Relaxed structures: P-6m2 WN(0001) on F-43m AlSb(110)

15 cells of WN(0001) on 4 of AlSb(110), with [1-210] along [1-10]; the film is strained by +2.2% and +0.1% in the plane and −0.7% along its normal. The learned potential PET-MAD placed the film on the substrate, for up to three pairs of terminations. DFT then relaxed up to 6 Å on each side of the interface, with the rest of the substrate held and the rest of the film rigid, and the same atoms of each slab alone.

The interface (44 Al, 60 N, 44 Sb and 60 W atoms), relaxed in r2SCAN+rVV10:
208
Lattice="-8.7189 0 0 -4.3594 -12.3304 0 0 0 48" pbc="T T F"
Sb -10.903 -10.596 6.995
Sb -6.543 -10.596 6.995
Sb -6.543 -4.431 6.995
Sb -2.184 -4.431 6.995
Al -8.726 -11.844 7.805
Al -4.366 -11.844 7.805
Al -8.726 -5.679 7.805
Al -4.366 -5.679 7.805
Al -10.896 -9.275 9.323
Al -6.537 -9.275 9.323
Al -6.537 -3.109 9.323
Al -2.177 -3.109 9.323
Sb -8.717 -7.724 9.461
Sb -4.357 -7.724 9.461
Sb -8.717 -1.559 9.461
Sb -4.357 -1.559 9.461
Al -8.72 -12.31 11.621
Al -4.36 -12.31 11.621
Sb -10.897 -10.76 11.575
Sb -6.538 -10.76 11.575
Al -8.72 -6.145 11.621
Al -4.36 -6.145 11.621
Sb -6.538 -4.595 11.575
Sb -2.178 -4.595 11.575
Al -10.899 -9.248 13.778
Al -6.539 -9.248 13.778
Sb -8.719 -7.707 13.778
Sb -4.359 -7.707 13.778
Al -6.539 -3.083 13.778
Al -2.18 -3.083 13.778
Sb -8.719 -1.541 13.778
Sb -4.359 -1.541 13.778
Sb -10.899 -10.789 15.958
Sb -6.539 -10.789 15.958
Al -8.719 -6.165 15.958
Al -4.359 -6.165 15.958
Sb -6.539 -4.624 15.958
Sb -2.18 -4.624 15.958
Al -4.359 0 15.958
Al 0 0 15.958
Al -10.899 -9.248 18.137
Al -6.539 -9.248 18.137
Sb -8.719 -7.707 18.137
Sb -4.359 -7.707 18.137
Al -6.539 -3.083 18.137
Al -2.18 -3.083 18.137
Sb -8.719 -1.541 18.137
Sb -4.359 -1.541 18.137
Sb -10.899 -10.789 20.317
Sb -6.539 -10.789 20.317
Al -8.719 -6.165 20.317
Al -4.359 -6.165 20.317
Sb -6.539 -4.624 20.317
Sb -2.18 -4.624 20.317
Al -4.359 0 20.317
Al 0 0 20.317
Al -10.899 -9.248 22.497
Al -6.539 -9.248 22.497
Sb -8.719 -7.707 22.497
Sb -4.359 -7.707 22.497
Al -6.539 -3.083 22.497
Al -2.18 -3.083 22.497
Sb -8.719 -1.541 22.497
Sb -4.359 -1.541 22.497
Sb -10.899 -10.92 24.606
Al -8.667 -6.087 24.608
Al -4.412 -6.086 24.607
Sb -2.181 -4.663 24.617
Sb -6.54 -10.851 24.674
Sb -6.54 -4.515 24.749
Al -8.731 -0.089 24.73
Al -4.347 -0.09 24.731
Al -10.898 -9.197 26.567
Sb -8.737 -7.688 26.7
Sb -4.341 -7.689 26.699
Al -2.181 -3.121 26.745
Al -6.539 -9.2 26.752
Sb -8.704 -1.618 26.948
Sb -4.377 -1.618 26.948
Al -6.541 -3.224 27.155
Sb -6.539 -10.4 29.136
Sb -6.542 -5.246 29.141
Sb -2.175 -4.374 29.148
Sb -10.895 -9.814 29.174
Al -3.936 -7.153 29.252
Al -9.156 -7.147 29.251
Al -3.683 -0.716 29.361
Al -0.681 -0.716 29.359
W -10.902 -6.262 31.304
W -10.901 -11.254 31.373
W -7.982 -11.196 31.385
W -5.099 -11.199 31.384
W -6.534 -8.768 31.351
W -9.454 -8.741 31.36
W -3.619 -8.741 31.358
W -7.961 -6.265 31.371
W -5.122 -6.263 31.371
W -9.445 -3.788 31.379
W -6.535 -3.755 31.387
W -3.623 -3.789 31.381
W -2.18 -1.329 31.416
W -7.973 -1.353 31.45
W -5.108 -1.355 31.454
N -12.338 -10.426 32.808
N -9.451 -10.421 32.809
N -6.538 -10.396 32.835
N -10.899 -7.947 32.772
N -7.994 -7.936 32.794
N -5.077 -7.933 32.796
N -9.46 -5.482 32.787
N -6.541 -5.467 32.849
N -3.616 -5.483 32.786
N -2.178 -3.03 32.825
N -3.609 -0.525 32.84
N -0.744 -0.525 32.835
N -7.983 -3.039 32.862
N -5.088 -3.04 32.863
N -6.536 -0.515 32.898
W -10.9 -11.183 34.231
W -8.004 -11.211 34.224
W -5.068 -11.206 34.221
W -9.444 -8.756 34.203
W -3.638 -8.763 34.205
W -6.545 -8.727 34.2
W -10.904 -6.269 34.193
W -8.011 -6.286 34.211
W -5.072 -6.281 34.211
W -9.446 -3.845 34.21
W -6.544 -3.821 34.227
W -3.637 -3.847 34.214
W -8.006 -1.357 34.205
W -5.077 -1.359 34.204
W -2.182 -1.35 34.234
N -12.353 -10.396 35.648
N -9.439 -10.391 35.644
N -6.54 -10.39 35.65
N -10.898 -7.93 35.648
N -7.992 -7.931 35.648
N -5.083 -7.932 35.645
N -9.447 -5.47 35.646
N -6.539 -5.474 35.644
N -3.627 -5.471 35.648
N -2.182 -3.011 35.648
N -3.638 -0.536 35.646
N -0.721 -0.534 35.64
N -7.998 -2.995 35.655
N -5.08 -2.992 35.651
N -6.538 -0.54 35.665
W -10.901 -11.199 37.066
W -7.995 -11.199 37.066
W -5.089 -11.199 37.066
W -9.448 -8.733 37.066
W -6.542 -8.733 37.066
W -3.636 -8.733 37.066
W -10.901 -6.267 37.066
W -7.995 -6.267 37.066
W -5.089 -6.267 37.066
W -9.448 -3.801 37.066
W -6.542 -3.801 37.066
W -3.636 -3.801 37.066
W -7.995 -1.335 37.066
W -5.089 -1.335 37.066
W -2.183 -1.335 37.066
N -12.354 -10.389 38.419
N -9.448 -10.389 38.419
N -6.541 -10.389 38.419
N -10.901 -7.923 38.419
N -7.995 -7.923 38.419
N -5.088 -7.923 38.419
N -9.448 -5.457 38.419
N -6.541 -5.457 38.419
N -3.635 -5.457 38.419
N -7.995 -2.991 38.419
N -5.088 -2.991 38.419
N -2.182 -2.991 38.419
N -6.541 -0.525 38.419
N -3.635 -0.525 38.419
N -0.729 -0.525 38.419
W -10.897 -11.221 39.965
W -7.991 -11.221 39.965
W -5.085 -11.221 39.965
W -9.444 -8.755 39.965
W -6.538 -8.755 39.965
W -3.631 -8.755 39.965
W -10.897 -6.289 39.965
W -7.991 -6.289 39.965
W -5.085 -6.289 39.965
W -9.444 -3.823 39.965
W -6.538 -3.823 39.965
W -3.631 -3.823 39.965
W -7.991 -1.357 39.965
W -5.085 -1.357 39.965
W -2.178 -1.357 39.965
N -12.351 -10.417 41.078
N -9.445 -10.417 41.078
N -6.538 -10.417 41.078
N -10.898 -7.951 41.078
N -7.992 -7.951 41.078
N -5.085 -7.951 41.078
N -9.445 -5.485 41.078
N -6.538 -5.485 41.078
N -3.632 -5.485 41.078
N -7.992 -3.019 41.078
N -5.085 -3.019 41.078
N -2.179 -3.019 41.078
N -6.538 -0.553 41.078
N -3.632 -0.553 41.078
N -0.726 -0.553 41.078

The strained slab of P-6m2 WN(0001) alone (60 N and 60 W atoms), relaxed in r2SCAN+rVV10:
120
Lattice="-8.7189 0 0 -4.3594 -12.3304 0 0 0 23.04" pbc="T T F"
W -10.898 -11.445 6.691
W -7.992 -11.445 6.691
W -5.086 -11.445 6.691
W -9.445 -8.979 6.691
W -6.539 -8.979 6.691
W -3.632 -8.979 6.691
W -10.898 -6.513 6.691
W -7.992 -6.513 6.691
W -5.086 -6.513 6.691
W -9.445 -4.047 6.691
W -6.539 -4.047 6.691
W -3.633 -4.047 6.691
W -7.992 -1.581 6.691
W -5.086 -1.581 6.691
W -2.179 -1.581 6.691
N -12.355 -10.666 8.091
N -9.449 -10.666 8.091
N -6.542 -10.666 8.091
N -10.902 -8.2 8.091
N -7.995 -8.2 8.091
N -5.089 -8.2 8.091
N -9.449 -5.734 8.091
N -6.542 -5.734 8.091
N -3.636 -5.734 8.091
N -7.996 -3.268 8.091
N -5.089 -3.268 8.091
N -2.183 -3.268 8.091
N -6.542 -0.801 8.091
N -3.636 -0.801 8.091
N -0.73 -0.801 8.091
W -10.909 -11.456 9.472
W -8.003 -11.456 9.472
W -5.097 -11.456 9.472
W -9.456 -8.99 9.472
W -6.55 -8.99 9.472
W -3.644 -8.99 9.472
W -10.909 -6.524 9.472
W -8.003 -6.524 9.472
W -5.097 -6.524 9.472
W -9.456 -4.058 9.472
W -6.55 -4.058 9.472
W -3.643 -4.058 9.472
W -8.003 -1.592 9.472
W -5.097 -1.592 9.472
W -2.19 -1.592 9.472
N -12.356 -10.627 10.925
N -9.45 -10.627 10.925
N -6.544 -10.627 10.925
N -10.903 -8.161 10.925
N -7.997 -8.161 10.925
N -5.09 -8.161 10.925
N -9.45 -5.695 10.925
N -6.543 -5.695 10.925
N -3.637 -5.695 10.925
N -7.997 -3.229 10.925
N -5.09 -3.229 10.925
N -2.184 -3.229 10.925
N -6.543 -0.763 10.925
N -3.637 -0.763 10.925
N -0.731 -0.763 10.925
W -10.906 -11.428 12.334
W -7.999 -11.428 12.334
W -5.093 -11.428 12.334
W -9.452 -8.962 12.334
W -6.546 -8.962 12.334
W -3.64 -8.962 12.334
W -10.906 -6.496 12.334
W -7.999 -6.496 12.334
W -5.093 -6.496 12.334
W -9.452 -4.03 12.334
W -6.546 -4.03 12.334
W -3.64 -4.03 12.334
W -7.999 -1.564 12.334
W -5.093 -1.564 12.334
W -2.187 -1.564 12.334
N -12.358 -10.618 13.687
N -9.452 -10.618 13.687
N -6.546 -10.618 13.687
N -10.905 -8.152 13.687
N -7.999 -8.152 13.687
N -5.093 -8.152 13.687
N -9.452 -5.686 13.687
N -6.546 -5.686 13.687
N -3.639 -5.686 13.687
N -7.999 -3.22 13.687
N -5.093 -3.22 13.687
N -2.186 -3.22 13.687
N -6.546 -0.754 13.687
N -3.639 -0.754 13.687
N -0.733 -0.754 13.687
W -10.901 -11.45 15.233
W -7.995 -11.45 15.233
W -5.089 -11.45 15.233
W -9.448 -8.984 15.233
W -6.542 -8.984 15.233
W -3.636 -8.984 15.233
W -10.901 -6.518 15.233
W -7.995 -6.518 15.233
W -5.089 -6.518 15.233
W -9.448 -4.052 15.233
W -6.542 -4.052 15.233
W -3.636 -4.052 15.233
W -7.995 -1.586 15.233
W -5.089 -1.586 15.233
W -2.182 -1.586 15.233
N -12.355 -10.646 16.346
N -9.449 -10.646 16.346
N -6.543 -10.646 16.346
N -10.902 -8.18 16.346
N -7.996 -8.18 16.346
N -5.09 -8.18 16.346
N -9.449 -5.714 16.346
N -6.543 -5.714 16.346
N -3.636 -5.714 16.346
N -7.996 -3.248 16.346
N -5.09 -3.248 16.346
N -2.183 -3.248 16.346
N -6.543 -0.782 16.346
N -3.636 -0.782 16.346
N -0.73 -0.782 16.346

The interface (44 Al, 60 N, 44 Sb and 60 W atoms), relaxed in r2SCAN+rVV10:
208
Lattice="-8.7189 0 0 -4.3594 -12.3304 0 0 0 48" pbc="T T F"
Sb -10.903 -10.596 7.309
Sb -6.543 -10.596 7.309
Sb -6.543 -4.431 7.309
Sb -2.184 -4.431 7.309
Al -8.726 -11.844 8.119
Al -4.366 -11.844 8.119
Al -8.726 -5.679 8.119
Al -4.366 -5.679 8.119
Al -10.896 -9.275 9.637
Al -6.537 -9.275 9.637
Al -6.537 -3.109 9.637
Al -2.177 -3.109 9.637
Sb -8.717 -7.724 9.775
Sb -4.357 -7.724 9.775
Sb -8.717 -1.559 9.775
Sb -4.357 -1.559 9.775
Al -8.72 -12.31 11.935
Al -4.36 -12.31 11.935
Sb -10.897 -10.76 11.89
Sb -6.538 -10.76 11.89
Al -8.72 -6.145 11.935
Al -4.36 -6.145 11.935
Sb -6.538 -4.595 11.89
Sb -2.178 -4.595 11.89
Al -10.899 -9.248 14.092
Al -6.539 -9.248 14.092
Sb -8.719 -7.707 14.092
Sb -4.359 -7.707 14.092
Al -6.539 -3.083 14.092
Al -2.18 -3.083 14.092
Sb -8.719 -1.541 14.092
Sb -4.359 -1.541 14.092
Sb -10.899 -10.789 16.272
Sb -6.539 -10.789 16.272
Al -8.719 -6.165 16.272
Al -4.359 -6.165 16.272
Sb -6.539 -4.624 16.272
Sb -2.18 -4.624 16.272
Al -4.359 0 16.272
Al 0 0 16.272
Al -10.899 -9.248 18.451
Al -6.539 -9.248 18.451
Sb -8.719 -7.707 18.451
Sb -4.359 -7.707 18.451
Al -6.539 -3.083 18.451
Al -2.18 -3.083 18.451
Sb -8.719 -1.541 18.451
Sb -4.359 -1.541 18.451
Sb -10.899 -10.789 20.631
Sb -6.539 -10.789 20.631
Al -8.719 -6.165 20.631
Al -4.359 -6.165 20.631
Sb -6.539 -4.624 20.631
Sb -2.18 -4.624 20.631
Al -4.359 0 20.631
Al 0 0 20.631
Al -10.899 -9.248 22.811
Al -6.539 -9.248 22.811
Sb -8.719 -7.707 22.811
Sb -4.359 -7.707 22.811
Al -6.539 -3.083 22.811
Al -2.18 -3.083 22.811
Sb -8.719 -1.541 22.811
Sb -4.359 -1.541 22.811
Al -4.362 -5.983 24.832
Sb -10.874 -10.931 24.91
Sb -6.568 -10.931 24.91
Al -8.721 -6.088 25.003
Sb -6.545 -4.519 25.038
Sb -2.179 -4.519 25.038
Al -8.721 -0.11 25.06
Al -4.362 -0.148 25.094
Sb -4.363 -7.795 26.699
Al -10.855 -9.104 26.804
Al -6.59 -9.104 26.804
Sb -8.722 -7.622 27.181
Sb -8.723 -1.765 27.211
Al -6.364 -3.032 27.312
Al -2.363 -3.032 27.311
Sb -4.363 -1.293 27.536
Sb -11.065 -10.651 28.895
Sb -6.385 -10.651 28.896
Sb -6.417 -5.152 28.94
Sb -2.312 -5.153 28.939
Al -4.365 -12.318 29.103
Al -4.364 -6.781 29.079
Al -8.724 -6.537 29.738
Al -8.725 -11.696 29.785
N -11.573 -9.998 30.922
N -5.877 -9.998 30.922
N -4.365 -7.456 30.86
N -8.726 -10.062 31.049
N -10.08 -7.452 30.959
N -7.368 -7.453 30.959
N -5.872 -4.998 31.011
N -2.856 -4.998 31.01
N -7.266 -2.587 31.032
N -1.464 -2.586 31.032
N -8.724 -0.128 30.959
N -5.735 -0.096 31.04
N -2.997 -0.096 31.039
N -8.724 -5.097 31.057
N -4.366 -2.571 31.094
W -11.609 -8.303 32.091
W -5.839 -8.303 32.093
W -4.365 -10.769 32.152
W -8.723 -8.354 32.218
W -4.364 -5.838 32.178
W -8.724 -3.383 32.184
W -5.824 -3.364 32.224
W -2.906 -3.364 32.222
W -7.255 -0.939 32.175
W -1.475 -0.938 32.173
W -10.181 -10.788 32.284
W -7.27 -10.788 32.282
W -10.172 -5.857 32.287
W -7.278 -5.857 32.287
W -4.364 -0.956 32.296
N -4.361 -7.5 33.532
N -11.659 -9.926 33.574
N -5.79 -9.929 33.581
N -10.177 -7.53 33.629
N -7.265 -7.532 33.63
N -5.806 -5.021 33.65
N -2.92 -5.018 33.646
N -8.723 -0.095 33.592
N -8.723 -9.987 33.698
N -8.723 -5.022 33.683
N -7.281 -2.557 33.658
N -4.362 -2.574 33.724
N -1.444 -2.555 33.658
N -5.827 -0.116 33.683
N -2.898 -0.116 33.683
W -4.363 -10.779 35.03
W -11.656 -8.314 35.016
W -5.787 -8.314 35.018
W -4.361 -5.871 35.044
W -10.187 -10.786 35.085
W -7.254 -10.784 35.081
W -8.725 -8.332 35.067
W -10.18 -5.864 35.076
W -7.264 -5.864 35.074
W -8.723 -3.385 35.064
W -5.818 -3.385 35.072
W -2.904 -3.383 35.072
W -7.287 -0.915 35.051
W -4.362 -0.922 35.094
W -1.438 -0.915 35.051
N -11.618 -9.975 36.464
N -8.711 -9.975 36.464
N -5.805 -9.975 36.464
N -10.165 -7.509 36.464
N -7.258 -7.509 36.464
N -4.352 -7.509 36.464
N -8.711 -5.043 36.464
N -5.805 -5.043 36.464
N -2.899 -5.043 36.464
N -7.258 -2.576 36.464
N -4.352 -2.576 36.464
N -1.446 -2.576 36.464
N -8.711 -0.11 36.464
N -5.805 -0.11 36.464
N -2.899 -0.11 36.464
W -10.155 -10.787 37.909
W -7.248 -10.787 37.909
W -4.342 -10.787 37.909
W -11.608 -8.321 37.909
W -8.701 -8.321 37.909
W -5.795 -8.321 37.909
W -10.155 -5.855 37.909
W -7.248 -5.855 37.909
W -4.342 -5.855 37.909
W -8.701 -3.389 37.909
W -5.795 -3.389 37.909
W -2.889 -3.389 37.909
W -7.248 -0.923 37.909
W -4.342 -0.923 37.909
W -1.436 -0.923 37.909
N -11.612 -9.976 39.268
N -8.705 -9.976 39.268
N -5.799 -9.976 39.268
N -10.159 -7.51 39.268
N -7.252 -7.51 39.268
N -4.346 -7.51 39.268
N -8.705 -5.044 39.268
N -5.799 -5.044 39.268
N -2.893 -5.044 39.268
N -7.252 -2.578 39.268
N -4.346 -2.578 39.268
N -1.44 -2.578 39.268
N -8.705 -0.112 39.268
N -5.799 -0.112 39.268
N -2.893 -0.112 39.268
W -10.158 -10.78 40.688
W -7.252 -10.78 40.688
W -4.346 -10.78 40.688
W -11.611 -8.314 40.688
W -8.705 -8.314 40.688
W -5.799 -8.314 40.688
W -10.158 -5.847 40.688
W -7.252 -5.847 40.688
W -4.346 -5.847 40.688
W -8.705 -3.381 40.688
W -5.799 -3.381 40.688
W -2.893 -3.381 40.688
W -7.252 -0.915 40.688
W -4.346 -0.915 40.688
W -1.439 -0.915 40.688

The strained slab of P-6m2 WN(0001) alone (60 N and 60 W atoms), relaxed in r2SCAN+rVV10:
120
Lattice="-8.7189 0 0 -4.3594 -12.3304 0 0 0 23.04" pbc="T T F"
N -11.64 -9.988 6.707
N -8.734 -9.988 6.707
N -5.828 -9.988 6.707
N -10.187 -7.522 6.707
N -7.281 -7.522 6.707
N -4.374 -7.522 6.707
N -8.734 -5.056 6.707
N -5.828 -5.056 6.707
N -2.921 -5.056 6.707
N -7.281 -2.59 6.707
N -4.374 -2.59 6.707
N -1.468 -2.59 6.707
N -8.734 -0.124 6.707
N -5.827 -0.124 6.707
N -2.921 -0.124 6.707
W -10.183 -10.769 7.81
W -7.277 -10.769 7.81
W -4.37 -10.769 7.81
W -11.636 -8.303 7.81
W -8.73 -8.303 7.81
W -5.824 -8.303 7.809
W -10.183 -5.837 7.81
W -7.277 -5.837 7.81
W -4.371 -5.837 7.81
W -8.73 -3.371 7.81
W -5.824 -3.371 7.81
W -2.917 -3.371 7.81
W -7.277 -0.904 7.81
W -4.371 -0.904 7.81
W -1.464 -0.904 7.81
N -11.638 -9.936 9.344
N -8.732 -9.936 9.345
N -5.826 -9.936 9.345
N -10.185 -7.47 9.345
N -7.279 -7.47 9.345
N -4.372 -7.47 9.345
N -8.732 -5.004 9.345
N -5.826 -5.004 9.345
N -2.919 -5.004 9.345
N -7.279 -2.538 9.345
N -4.372 -2.538 9.345
N -1.466 -2.538 9.345
N -8.732 -0.071 9.345
N -5.826 -0.071 9.345
N -2.919 -0.072 9.345
W -10.186 -10.761 10.707
W -7.28 -10.761 10.707
W -4.373 -10.761 10.707
W -11.639 -8.295 10.707
W -8.733 -8.295 10.707
W -5.827 -8.295 10.707
W -10.186 -5.829 10.707
W -7.28 -5.829 10.707
W -4.373 -5.829 10.707
W -8.733 -3.363 10.707
W -5.827 -3.363 10.707
W -2.92 -3.363 10.707
W -7.28 -0.896 10.707
W -4.373 -0.896 10.707
W -1.467 -0.896 10.707
N -11.635 -9.961 12.119
N -8.729 -9.961 12.119
N -5.822 -9.961 12.119
N -10.182 -7.495 12.119
N -7.276 -7.495 12.119
N -4.369 -7.495 12.119
N -8.729 -5.029 12.119
N -5.822 -5.029 12.119
N -2.916 -5.029 12.119
N -7.276 -2.562 12.119
N -4.369 -2.562 12.119
N -1.463 -2.562 12.119
N -8.729 -0.096 12.119
N -5.822 -0.096 12.119
N -2.916 -0.096 12.119
W -10.172 -10.773 13.564
W -7.266 -10.773 13.564
W -4.359 -10.773 13.564
W -11.625 -8.307 13.564
W -8.719 -8.307 13.564
W -5.812 -8.307 13.564
W -10.172 -5.841 13.564
W -7.266 -5.841 13.564
W -4.359 -5.841 13.564
W -8.719 -3.375 13.564
W -5.812 -3.375 13.564
W -2.906 -3.375 13.564
W -7.266 -0.909 13.564
W -4.359 -0.909 13.564
W -1.453 -0.909 13.564
N -11.629 -9.962 14.923
N -8.723 -9.962 14.923
N -5.816 -9.962 14.923
N -10.176 -7.496 14.923
N -7.269 -7.496 14.923
N -4.363 -7.496 14.923
N -8.723 -5.03 14.923
N -5.816 -5.03 14.923
N -2.91 -5.03 14.923
N -7.269 -2.564 14.923
N -4.363 -2.564 14.923
N -1.457 -2.564 14.923
N -8.722 -0.098 14.923
N -5.816 -0.098 14.923
N -2.91 -0.098 14.923
W -10.175 -10.766 16.343
W -7.269 -10.766 16.343
W -4.363 -10.766 16.343
W -11.629 -8.3 16.343
W -8.722 -8.3 16.343
W -5.816 -8.3 16.343
W -10.175 -5.833 16.343
W -7.269 -5.833 16.343
W -4.363 -5.833 16.343
W -8.722 -3.367 16.343
W -5.816 -3.367 16.343
W -2.91 -3.367 16.343
W -7.269 -0.901 16.343
W -4.363 -0.901 16.343
W -1.457 -0.901 16.343
